Relaxed crystal structures

CuC3N7H2 (P21/c), relaxed in r2SCAN+rVV10:
{"group": "P2_1/c", "cell": {"a": 8.326, "b": 9.816, "c": 6.521, "beta": 106.11}, "sites": [["Cu", "4e", 0.0905, 0.1679, 0.0682], ["C", "4e", 0.2016, 0.5002, 0.9769], ["C", "4e", 0.3241, 0.094, 0.6015], ["C", "4e", 0.4454, 0.6639, 0.6997], ["N", "4e", 0.0248, 0.5995, 0.723], ["N", "4e", 0.0581, 0.6789, 0.8938], ["N", "4e", 0.1144, 0.0154, 0.2717], ["N", "4e", 0.1701, 0.6196, 0.0547], ["N", "4e", 0.3066, 0.2289, 0.6039], ["N", "4e", 0.4567, 0.2287, 0.2294], ["N", "4e", 0.4745, 0.05, 0.7239], ["H", "4e", 0.3196, 0.6717, 0.5968], ["H", "4e", 0.4817, 0.1239, 0.2507]]}

Cu(NH3)2(C2N3)2 (P21/c), relaxed in rev-vdW-DF2:
{"group": "P2_1/c", "cell": {"a": 6.823, "b": 9.699, "c": 6.853, "beta": 110.33}, "sites": [["Cu", "2a", 0, 0, 0], ["C", "4e", 0.1395, 0.2148, 0.4131], ["C", "4e", 0.2636, 0.5034, 0.0269], ["N", "4e", 0.1149, 0.1647, 0.9072], ["N", "4e", 0.1524, 0.0838, 0.3891], ["N", "4e", 0.2762, 0.5937, 0.5511], ["N", "4e", 0.3577, 0.5923, 0.1377], ["H", "4e", 0.2918, 0.693, 0.6084], ["H", "4e", 0.3053, 0.5965, 0.4128], ["H", "4e", 0.3898, 0.533, 0.6535]]}

Co(SCN)2 (C2/m), relaxed in r2SCAN+rVV10:
{"group": "C2/m", "cell": {"a": 10.202, "b": 3.589, "c": 5.943, "beta": 105.62}, "sites": [["Co", "2a", 0, 0, 0], ["C", "4i", 0.2344, 0, 0.79], ["N", "4i", 0.1316, 0, 0.8404], ["S", "4i", 0.3847, 0, 0.7383]]}

Co(SCN)2 (C2/m), relaxed in r2SCAN+U:
{"group": "C2/m", "cell": {"a": 10.609, "b": 3.791, "c": 6.283, "beta": 105.42}, "sites": [["Co", "2a", 0, 0, 0], ["C", "4i", 0.2381, 0, 0.7933], ["N", "4i", 0.1375, 0, 0.8351], ["S", "4i", 0.3812, 0, 0.7401]]}

CuC3N7H4 (P-1), relaxed in r2SCAN+rVV10:
{"group": "P-1", "cell": {"a": 5.827, "b": 7.331, "c": 8.169, "alpha": 75.57, "beta": 74.93, "gamma": 82.43}, "sites": [["Cu", "2i", 0.2279, 0.4698, 0.0796], ["C", "2i", 0.1117, 0.4134, 0.6244], ["C", "2i", 0.2019, 0.3875, 0.4557], ["C", "2i", 0.4213, 0.2654, 0.4072], ["N", "2i", 0.0002, 0.312, 0.0514], ["N", "2i", 0.0552, 0.8399, 0.8574], ["N", "2i", 0.0852, 0.4767, 0.3328], ["N", "2i", 0.1142, 0.984, 0.7739], ["N", "2i", 0.4071, 0.9014, 0.1969], ["N", "2i", 0.4399, 0.7786, 0.1285], ["N", "2i", 0.4732, 0.6484, 0.0569], ["H", "2i", 0.1965, 0.3405, 0.7283], ["H", "2i", 0.3861, 0.1592, 0.3455], ["H", "2i", 0.489, 0.194, 0.5208], ["H", "2i", 0.4415, 0.6497, 0.6881]]}

CuC6N4H6 (P21/c), relaxed in r2SCAN+rVV10:
{"group": "P2_1/c", "cell": {"a": 3.765, "b": 18.238, "c": 9.943, "beta": 94.16}, "sites": [["Cu", "4e", 0.1292, 0.137, 0.2881], ["C", "4e", 0.0928, 0.0074, 0.6337], ["C", "4e", 0.1673, 0.0625, 0.5425], ["C", "4e", 0.1867, 0.0162, 0.7812], ["C", "4e", 0.2035, 0.721, 0.617], ["C", "4e", 0.3493, 0.1318, 0.5881], ["C", "4e", 0.4871, 0.6525, 0.4677], ["N", "4e", 0.0723, 0.055, 0.4096], ["N", "4e", 0.0702, 0.7274, 0.1616], ["N", "4e", 0.3381, 0.6599, 0.5797], ["N", "4e", 0.3732, 0.1388, 0.1305], ["H", "4e", 0.0965, 0.069, 0.8175], ["H", "4e", 0.067, 0.5277, 0.3372], ["H", "4e", 0.1565, 0.173, 0.6165], ["H", "4e", 0.4746, 0.0137, 0.8043], ["H", "4e", 0.4941, 0.1549, 0.5068], ["H", "4e", 0.5327, 0.1226, 0.6763]]}

CuC6N5H4 (P-1), relaxed in r2SCAN+rVV10:
{"group": "P-1", "cell": {"a": 5.751, "b": 7.613, "c": 7.973, "alpha": 69.9, "beta": 76.37, "gamma": 84.86}, "sites": [["Cu", "2i", 0.2261, 0.3663, 0.1181], ["C", "2i", 0.0476, 0.0711, 0.6925], ["C", "2i", 0.1393, 0.6389, 0.5525], ["C", "2i", 0.1613, 0.9103, 0.806], ["C", "2i", 0.1756, 0.1623, 0.515], ["C", "2i", 0.1838, 0.8676, 0.2534], ["C", "2i", 0.2767, 0.7186, 0.3782], ["N", "2i", 0.0575, 0.7464, 0.9158], ["N", "2i", 0.0844, 0.302, 0.3933], ["N", "2i", 0.2382, 0.6358, 0.9742], ["N", "2i", 0.3962, 0.9031, 0.796], ["N", "2i", 0.4408, 0.7314, 0.9016], ["H", "2i", 0.2063, 0.5242, 0.6554], ["H", "2i", 0.2895, 0.9358, 0.1178], ["H", "2i", 0.3541, 0.1151, 0.4669], ["H", "2i", 0.4556, 0.6665, 0.3396]]}

Fe(SCN)2 (C2/m), relaxed in r2SCAN+rVV10:
{"group": "C2/m", "cell": {"a": 10.538, "b": 3.7, "c": 6.096, "beta": 104.9}, "sites": [["Fe", "2a", 0, 0, 0], ["C", "4i", 0.2387, 0, 0.7837], ["N", "4i", 0.1373, 0, 0.8283], ["S", "4i", 0.3826, 0, 0.7266]]}

Cu5(NH3)4(CN)6 (P21/c), relaxed in r2SCAN+rVV10:
{"group": "P2_1/c", "cell": {"a": 7.135, "b": 8.821, "c": 12.654, "beta": 120.45}, "sites": [["Cu", "2a", 0, 0, 0], ["Cu", "4e", 0.3266, 0.1035, 0.5403], ["Cu", "4e", 0.3602, 0.0996, 0.8019], ["C", "4e", 0.0974, 0.015, 0.6825], ["C", "4e", 0.3981, 0.1968, 0.0828], ["C", "4e", 0.4598, 0.204, 0.354], ["N", "4e", 0.0631, 0.0394, 0.3948], ["N", "4e", 0.0875, 0.6566, 0.4177], ["N", "4e", 0.1243, 0.6231, 0.6562], ["N", "4e", 0.4513, 0.07, 0.1071], ["N", "4e", 0.4718, 0.582, 0.1122], ["H", "4e", 0.0051, 0.6501, 0.6748], ["H", "4e", 0.0338, 0.1763, 0.17], ["H", "4e", 0.1271, 0.7598, 0.4595], ["H", "4e", 0.2207, 0.6201, 0.415], ["H", "4e", 0.1945, 0.7227, 0.6544], ["H", "4e", 0.2399, 0.5633, 0.7295]]}

CuC2N4H3 (P21/c), relaxed in r2SCAN+rVV10:
{"group": "P2_1/c", "cell": {"a": 3.427, "b": 10.279, "c": 10.35, "beta": 97.38}, "sites": [["Cu", "4e", 0.1331, 0.1153, 0.3918], ["C", "4e", 0.0484, 0.1209, 0.7762], ["C", "4e", 0.2535, 0.2462, 0.1451], ["N", "4e", 0.0335, 0.0582, 0.6642], ["N", "4e", 0.1651, 0.1457, 0.5772], ["N", "4e", 0.1814, 0.2445, 0.7701], ["N", "4e", 0.3865, 0.134, 0.0929], ["H", "4e", 0.0371, 0.5771, 0.6368], ["H", "4e", 0.472, 0.6529, 0.4853], ["H", "4e", 0.4399, 0.5819, 0.3387]]}

CuC2N3H2 (P-1), relaxed in r2SCAN+rVV10:
{"group": "P-1", "cell": {"a": 7.593, "b": 8.417, "c": 10.453, "alpha": 79.82, "beta": 78.66, "gamma": 81.54}, "sites": [["Cu", "2i", 0.0796, 0.1631, 0.472], ["Cu", "2i", 0.1755, 0.6053, 0.7564], ["Cu", "2i", 0.3604, 0.9185, 0.9714], ["Cu", "2i", 0.4153, 0.3222, 0.2648], ["C", "2i", 0.0556, 0.1429, 0.094], ["C", "2i", 0.1773, 0.6031, 0.3701], ["C", "2i", 0.217, 0.016, 0.23], ["C", "2i", 0.2371, 0.0893, 0.7205], ["C", "2i", 0.2599, 0.4675, 0.0208], ["C", "2i", 0.3068, 0.4517, 0.5151], ["C", "2i", 0.3425, 0.9211, 0.5902], ["C", "2i", 0.4159, 0.3358, 0.876], ["N", "2i", 0.0002, 0.2087, 0.2033], ["N", "2i", 0.1061, 0.1257, 0.2921], ["N", "2i", 0.117, 0.6657, 0.4807], ["N", "2i", 0.1915, 0.0212, 0.1052], ["N", "2i", 0.2029, 0.5664, 0.5756], ["N", "2i", 0.2305, 0.0598, 0.5989], ["N", "2i", 0.2804, 0.4578, 0.8911], ["N", "2i", 0.297, 0.4688, 0.3859], ["N", "2i", 0.3461, 0.9776, 0.7832], ["N", "2i", 0.3732, 0.3605, 0.0821], ["N", "2i", 0.4155, 0.8677, 0.6973], ["N", "2i", 0.4748, 0.2736, 0.9873], ["H", "2i", -0.004, 0.1812, 0.0062], ["H", "2i", 0.135, 0.6552, 0.2774], ["H", "2i", 0.1634, 0.1932, 0.7627], ["H", "2i", 0.1604, 0.5524, 0.07], ["H", "2i", 0.3186, 0.9338, 0.2744], ["H", "2i", 0.3696, 0.8587, 0.5055], ["H", "2i", 0.3909, 0.3552, 0.5642], ["H", "2i", 0.4715, 0.2935, 0.7832]]}
